Relaxed crystal structures

Cs2NaFe(CN)6 (P21/c), relaxed in r2SCAN:
{"group": "P2_1/c", "cell": {"a": 7.495, "b": 7.786, "c": 13.031, "beta": 124.29}, "sites": [["Cs", "4e", 0.265, 0.0529, 0.7504], ["Na", "2a", 0, 0, 0], ["Fe", "2d", 0.5, 0, 0.5], ["C", "4e", 0.276, 0.0107, 0.3269], ["C", "4e", 0.316, 0.6448, 0.0205], ["C", "4e", 0.3832, 0.2025, 0.5244], ["N", "4e", 0.1409, 0.0196, 0.2212], ["N", "4e", 0.2057, 0.7316, 0.0352], ["N", "4e", 0.3136, 0.1751, 0.0412]]}

CsN3 (C2/m), relaxed in r2SCAN:
{"group": "C2/m", "cell": {"a": 5.659, "b": 5.708, "c": 5.409, "beta": 102.42}, "sites": [["Cs", "2a", 0, 0, 0], ["N", "2d", 0.5, 0, 0.5], ["N", "4i", 0.4238, 0, 0.6861]]}

CsLi3(N3)4 (C2/m), relaxed in r2SCAN:
{"group": "C2/m", "cell": {"a": 6.4, "b": 15.45, "c": 5.257, "beta": 112.73}, "sites": [["Cs", "2c", 0, 0, 0.5], ["Li", "2b", 0, 0.5, 0], ["Li", "4g", 0, 0.289, 0], ["N", "4h", 0, 0.2038, 0.5], ["N", "4h", 0, 0.4035, 0.5], ["N", "8j", 0.0818, 0.2017, 0.7422], ["N", "8j", -0.0053, 0.4036, 0.7204]]}

CsMg(N3)3 (R-3), relaxed in r2SCAN:
{"group": "R-3", "cell": {"a": 7.497, "c": 12.663}, "sites": [["Mg", "3a", 0, 0, 0], ["Cs", "3b", 0, 0, 0.5], ["N", "9d", 0.5, 0, 0.5], ["N", "18f", 0.2554, 0.2106, 0.0993]]}

CsMg(N3)3 (R-3m), relaxed in r2SCAN:
{"group": "R-3m", "cell": {"a": 6.904, "c": 14.382}, "sites": [["Mg", "3a", 0, 0, 0], ["Cs", "3b", 0, 0, 0.5], ["N", "9d", 0.5, 0, 0.5], ["N", "18h", 0.2928, 0.1464, 0.087]]}

CsNa3(N3)4 (C2/m), relaxed in r2SCAN:
{"group": "C2/m", "cell": {"a": 6.475, "b": 3.857, "c": 21.213, "beta": 89.98}, "sites": [["Cs", "2a", 0, 0, 0], ["Na", "2d", 0.5, 0, 0.5], ["Na", "4i", 0.7594, 0, 0.2681], ["N", "4i", 0.3344, 0, 0.0996], ["N", "4i", 0.3832, 0, 0.1528], ["N", "4i", 0.4304, 0, 0.2062], ["N", "4i", 0.0892, 0, 0.3301], ["N", "4i", 0.1298, 0, 0.3841], ["N", "4i", 0.1703, 0, 0.438]]}

CsNaLi2(N3)4 (C2/m), relaxed in r2SCAN:
{"group": "C2/m", "cell": {"a": 5.996, "b": 3.795, "c": 20.645, "beta": 88.57}, "sites": [["Cs", "2a", 0, 0, 0], ["Na", "2d", 0.5, 0, 0.5], ["Li", "4i", 0.7583, 0, 0.2689], ["N", "4i", 0.339, 0, 0.1048], ["N", "4i", 0.4003, 0, 0.1582], ["N", "4i", 0.4581, 0, 0.2122], ["N", "4i", 0.0565, 0, 0.3257], ["N", "4i", 0.1121, 0, 0.3798], ["N", "4i", 0.1693, 0, 0.4337]]}

CsNaLi2(N3)4 (C2), relaxed in r2SCAN:
{"group": "C2", "cell": {"a": 5.183, "b": 5.116, "c": 19.742, "beta": 92.95}, "sites": [["Cs", "2a", 0, 0, 0], ["Na", "2b", 0, 0.3546, 0.5], ["Li", "4c", 0.1697, 0.1538, 0.2608], ["N", "4c", -0.0839, 0.421, 0.2049], ["N", "4c", 0.0792, 0.922, 0.6833], ["N", "4c", -0.0292, 0.464, 0.1489], ["N", "4c", 0.1376, 0.974, 0.6282], ["N", "4c", 0.0249, 0.5046, 0.0929], ["N", "4c", 0.1948, 0.0241, 0.5731]]}

CsLi3(N3)4 (C2), relaxed in r2SCAN:
{"group": "C2", "cell": {"a": 5.054, "b": 5.059, "c": 19.265, "beta": 91.57}, "sites": [["Cs", "2a", 0, 0, 0], ["Li", "2b", 0, 0.3041, 0.5], ["Li", "4c", 0.1379, 0.1612, 0.2699], ["N", "4c", -0.1111, 0.4284, 0.2113], ["N", "4c", 0.1163, 0.929, 0.6713], ["N", "4c", -0.0467, 0.4676, 0.154], ["N", "4c", 0.1813, 0.9825, 0.615], ["N", "4c", 0.0172, 0.5044, 0.0968], ["N", "4c", 0.2463, 0.0361, 0.5588]]}

CsNaLi2(N3)4 (C2/m), relaxed in r2SCAN:
{"group": "C2/m", "cell": {"a": 5.999, "b": 3.798, "c": 21.641, "beta": 72.54}, "sites": [["Cs", "2a", 0, 0, 0], ["Na", "2c", 0, 0, 0.5], ["Li", "4i", 0.491, 0, 0.2686], ["N", "4i", 0.2352, 0, 0.1046], ["N", "4i", 0.2432, 0, 0.158], ["N", "4i", 0.2473, 0, 0.2119], ["N", "4i", 0.7329, 0, 0.3255], ["N", "4i", 0.7333, 0, 0.3797], ["N", "4i", 0.7356, 0, 0.4337]]}

CsNa2Li(N3)4 (C2), relaxed in r2SCAN:
{"group": "C2", "cell": {"a": 6.12, "b": 4.004, "c": 20.785, "beta": 89.84}, "sites": [["Cs", "2a", 0, 0, 0], ["Li", "2b", 0, 0.6004, 0.5], ["Na", "4c", 0.8185, -0.0029, 0.2718], ["N", "4c", 0.3572, 0.0002, 0.1016], ["N", "4c", 0.4214, -0.0016, 0.1547], ["N", "4c", 0.4836, -0.0034, 0.208], ["N", "4c", 0.1555, 0.0082, 0.3356], ["N", "4c", 0.1969, -0.0539, 0.3893], ["N", "4c", 0.239, -0.1189, 0.443]]}

CsLi3(N3)4 (P-4), relaxed in r2SCAN:
{"group": "P-4", "cell": {"a": 5.456, "c": 9.318}, "sites": [["Li", "1a", 0, 0, 0], ["Li", "1b", 0, 0, 0.5], ["Cs", "1c", 0.5, 0.5, 0], ["Li", "1d", 0.5, 0.5, 0.5], ["N", "4h", 0.2406, 0.0931, 0.1531], ["N", "4h", 0.2523, 0.1638, 0.2713], ["N", "4h", 0.2645, 0.2352, 0.3905]]}
